Relaxed structures: R-3m KErTe2(0001) on R-3m NaScO2(10-14)

6 cells of KErTe2(0001) on 5 of NaScO2(10-14), with [2-1-10] along [04-4-1]; the film is strained by +2.5% and −2.2% in the plane and +0.0% along its normal. The learned potential PET-MAD placed the film on the substrate, for up to three pairs of terminations. DFT then relaxed up to 6 Å on each side of the interface, with the rest of the substrate held and the rest of the film rigid, and the same atoms of each slab alone.

The interface (18 Er, 18 K, 40 Na, 80 O, 40 Sc and 36 Te atoms), relaxed in r2SCAN+rVV10:
232
Lattice="-6.31 6.4756 0 -9.465 -6.4756 0 0 0 56" pbc="T T F"
Na -11.042 -4.264 6.973
Na -7.887 -4.264 6.973
O -12.622 -2.422 7.01
O -9.467 -2.422 7.01
O -6.312 -2.422 7.01
Na -11.042 2.211 6.973
Na -7.887 2.211 6.973
Na -4.732 2.211 6.973
O -9.467 4.053 7.01
O -6.312 4.053 7.01
O -9.464 -6.125 7.231
Sc -14.199 -1.126 7.204
Sc -11.044 -1.126 7.204
Sc -7.889 -1.126 7.204
Sc -4.734 -1.126 7.204
O -12.619 0.351 7.231
O -9.464 0.351 7.231
O -6.309 0.351 7.231
O -3.154 0.351 7.231
Sc -7.889 5.35 7.204
O -14.198 -0.934 9.229
O -11.043 -0.934 9.229
O -7.888 -0.934 9.229
O -4.733 -0.934 9.229
O -1.578 -0.934 9.229
Sc -9.466 -5.953 9.323
Sc -12.621 0.523 9.323
Sc -9.466 0.523 9.323
Sc -6.311 0.523 9.323
Sc -3.156 0.523 9.323
Na -12.621 -2.761 9.36
Na -9.466 -2.761 9.36
Na -6.311 -2.761 9.36
Na -9.466 3.714 9.36
Na -6.311 3.714 9.36
O -11.042 -4.559 9.481
O -7.887 -4.559 9.481
O -11.042 1.916 9.481
O -7.887 1.916 9.481
O -4.732 1.916 9.481
O -9.465 -5.878 11.465
O -12.62 0.598 11.465
O -9.465 0.598 11.465
O -6.31 0.598 11.465
O -3.155 0.598 11.465
Sc -11.043 -4.448 11.594
Sc -7.888 -4.448 11.594
Na -14.197 -1.21 11.594
Na -11.043 -1.21 11.594
Na -7.888 -1.21 11.594
Na -4.732 -1.21 11.594
Sc -11.043 2.028 11.594
Sc -7.888 2.028 11.594
Sc -4.733 2.028 11.594
Na -7.888 5.265 11.594
O -12.62 -3.018 11.722
O -9.465 -3.018 11.722
O -6.31 -3.018 11.722
O -9.465 3.458 11.722
O -6.31 3.458 11.722
O -11.043 -4.341 13.724
O -7.888 -4.341 13.724
O -11.043 2.135 13.724
O -7.888 2.135 13.724
O -4.733 2.135 13.724
Na -9.465 -6.149 13.853
Sc -12.62 -2.911 13.853
Sc -9.465 -2.911 13.853
Sc -6.31 -2.911 13.853
Na -12.62 0.327 13.853
Na -9.465 0.327 13.853
Na -6.31 0.327 13.853
Na -3.155 0.327 13.853
Sc -9.465 3.565 13.853
Sc -6.31 3.565 13.853
O -14.197 -1.481 13.981
O -11.043 -1.481 13.981
O -7.888 -1.481 13.981
O -4.733 -1.481 13.981
O -7.888 4.995 13.981
O -12.62 -2.804 15.983
O -9.465 -2.804 15.983
O -6.31 -2.804 15.983
O -9.465 3.672 15.983
O -6.31 3.672 15.983
Na -11.043 -4.612 16.112
Na -7.887 -4.612 16.112
Sc -14.197 -1.374 16.112
Sc -11.043 -1.374 16.112
Sc -7.888 -1.374 16.112
Sc -4.733 -1.374 16.112
Na -11.043 1.864 16.112
Na -7.888 1.864 16.112
Na -4.733 1.864 16.112
Sc -7.888 5.102 16.112
O -9.465 -6.419 16.24
O -12.62 0.056 16.24
O -9.465 0.056 16.24
O -6.31 0.056 16.24
O -3.155 0.056 16.24
O -14.197 -1.266 18.242
O -11.043 -1.266 18.242
O -7.888 -1.266 18.242
O -4.733 -1.267 18.242
O -7.888 5.209 18.242
Sc -9.466 -6.309 18.364
Na -12.621 -3.089 18.368
Na -9.463 -3.087 18.38
Na -6.306 -3.09 18.383
Sc -12.623 0.157 18.368
Sc -9.464 0.16 18.366
Sc -6.309 0.161 18.357
Sc -3.156 0.159 18.369
Na -9.468 3.389 18.381
Na -6.315 3.39 18.374
O -7.884 -4.898 18.52
O -11.046 1.571 18.524
O -7.889 1.576 18.509
O -4.734 1.577 18.508
O -1.578 1.576 18.518
O -9.472 -6.21 20.489
O -12.624 0.246 20.505
O -9.461 0.244 20.494
O -6.306 0.259 20.476
O -3.159 0.261 20.502
Na -7.848 -1.551 20.611
Na -14.244 -1.528 20.598
Na -11.032 -1.542 20.603
Na -4.757 -1.534 20.643
Sc -7.869 1.639 20.648
Sc -4.757 1.651 20.647
Na -7.873 4.941 20.633
Sc -11.03 -4.832 20.658
Sc -7.888 -4.83 20.672
Sc -11.055 1.633 20.658
O -9.474 3.098 20.741
O -3.155 3.124 20.708
O -9.468 -3.368 20.772
O -6.293 -3.381 20.791
O -6.325 3.107 20.774
Sc -12.656 -3.143 22.687
O -7.894 1.802 22.739
O -4.72 1.842 22.739
Sc -9.458 3.242 22.737
O -7.888 -4.662 22.753
O -11.071 -4.641 22.776
Sc -9.44 -3.195 22.801
Sc -6.31 -3.19 22.839
Na -9.366 -0.098 22.836
O -11.026 1.767 22.785
Sc -6.32 3.293 22.832
O -7.873 -1.892 22.932
Na -3.175 0.008 22.853
O -4.756 4.609 22.913
O -11.042 -1.882 23.045
O -4.703 -1.904 23.044
Na -12.705 -0.053 22.979
O -7.929 4.587 23.017
Na -6.298 6.447 23.265
Na -6.336 -0.016 23.35
K -3.236 -1.518 25.441
K -10.685 0.582 25.367
K -11.651 -3.682 25.502
Te -9.162 -4.51 27.294
Te -5.093 -3.39 27.329
Te -8.138 -0.179 27.28
Te -7.057 4.12 27.304
Te -12.46 -1.211 27.384
Te -4.043 0.936 27.36
Er -9.924 -1.987 28.995
Er -5.763 -0.908 29.037
Er -1.508 0.156 28.997
Er -8.871 2.32 28.983
Er -13.107 1.255 29.054
Er -4.702 3.412 29.059
Te -11.704 -3.817 30.712
Te -7.497 -2.738 30.712
Te -3.291 -1.659 30.712
Te -14.859 -0.58 30.712
Te -10.652 0.5 30.712
Te -6.446 1.579 30.712
K -9.246 -4.522 33.066
K -5.039 -3.443 33.066
K -12.401 -1.284 33.066
K -8.194 -0.205 33.066
K -3.987 0.874 33.066
K -7.142 4.112 33.066
Te -9.943 -1.989 35.422
Te -5.736 -0.91 35.422
Te -1.53 0.169 35.422
Te -13.098 1.248 35.422
Te -8.891 2.328 35.422
Te -4.685 3.407 35.422
Er -11.7 -3.802 37.118
Er -7.494 -2.723 37.118
Er -3.287 -1.644 37.118
Er -14.855 -0.564 37.118
Er -10.649 0.515 37.118
Er -6.442 1.594 37.118
Te -9.25 -4.537 38.816
Te -12.405 -1.299 38.816
Te -8.198 -0.22 38.816
Te -3.992 0.859 38.816
Te -11.353 3.018 38.816
Te -7.147 4.097 38.816
K -9.947 -2.004 41.17
K -5.74 -0.925 41.17
K -1.534 0.155 41.17
K -13.102 1.234 41.17
K -8.895 2.313 41.17
K -4.689 3.393 41.17
Te -11.696 -3.788 43.526
Te -7.489 -2.709 43.526
Te -3.282 -1.63 43.526
Te -14.851 -0.55 43.526
Te -10.644 0.529 43.526
Te -6.437 1.608 43.526
Er -9.233 -4.538 45.242
Er -8.181 -0.221 45.242
Er -7.13 4.096 45.242
Er -5.06 -3.453 45.257
Er -12.421 -1.295 45.257
Er -4.008 0.864 45.257
Te -9.916 -2.046 46.985
Te -5.785 -0.952 46.986
Te -1.503 0.112 46.985
Te -13.147 1.207 46.986
Te -8.864 2.271 46.985
Te -4.733 3.365 46.986
K -11.737 -3.883 48.982
K -3.323 -1.725 48.982
K -10.685 0.434 48.982

The strained slab of R-3m KErTe2(0001) alone (18 Er, 18 K and 36 Te atoms), relaxed in r2SCAN+rVV10:
72
Lattice="-6.31 6.4756 0 -9.465 -6.4756 0 0 0 38.4" pbc="T T F"
K -11.695 -3.67 7.42
K -3.279 -1.513 7.418
K -10.643 0.644 7.418
Te -9.222 -4.458 9.389
Te -5.098 -3.354 9.406
Te -12.46 -1.195 9.407
Te -8.171 -0.141 9.389
Te -4.047 0.963 9.406
Te -7.118 4.176 9.39
Er -9.95 -1.961 11.082
Er -5.784 -0.871 11.114
Er -1.537 0.198 11.083
Er -13.146 1.288 11.114
Er -8.899 2.356 11.082
Er -4.733 3.446 11.114
Te -11.731 -3.781 12.796
Te -7.524 -2.702 12.796
Te -3.318 -1.622 12.796
Te -14.886 -0.543 12.796
Te -10.679 0.536 12.796
Te -6.473 1.615 12.796
K -9.273 -4.486 15.15
K -5.066 -3.406 15.15
K -12.428 -1.248 15.15
K -8.221 -0.169 15.15
K -4.015 0.911 15.15
K -7.17 4.149 15.15
Te -9.97 -1.953 17.506
Te -5.764 -0.874 17.506
Te -1.557 0.206 17.506
Te -13.125 1.285 17.506
Te -8.919 2.364 17.506
Te -4.712 3.443 17.506
Er -11.728 -3.766 19.203
Er -7.521 -2.686 19.203
Er -3.314 -1.607 19.203
Er -14.883 -0.528 19.203
Er -10.676 0.552 19.203
Er -6.469 1.631 19.203
Te -9.277 -4.5 20.9
Te -5.07 -3.421 20.9
Te -12.432 -1.263 20.9
Te -8.226 -0.183 20.9
Te -4.019 0.896 20.9
Te -7.174 4.134 20.9
K -9.974 -1.967 23.254
K -5.768 -0.888 23.254
K -1.561 0.191 23.254
K -13.129 1.27 23.254
K -8.923 2.35 23.254
K -4.716 3.429 23.254
Te -11.723 -3.752 25.61
Te -7.516 -2.672 25.61
Te -3.31 -1.593 25.61
Te -14.878 -0.514 25.61
Te -10.671 0.565 25.61
Te -6.465 1.645 25.61
Er -9.26 -4.502 27.326
Er -5.087 -3.417 27.342
Er -12.449 -1.258 27.342
Er -8.209 -0.185 27.326
Er -4.035 0.9 27.342
Er -7.157 4.132 27.326
Te -9.943 -2.01 29.07
Te -5.812 -0.915 29.071
Te -1.53 0.149 29.07
Te -13.174 1.243 29.071
Te -8.892 2.307 29.07
Te -4.761 3.402 29.071
K -11.764 -3.847 31.066
K -3.35 -1.688 31.066
K -10.712 0.47 31.066
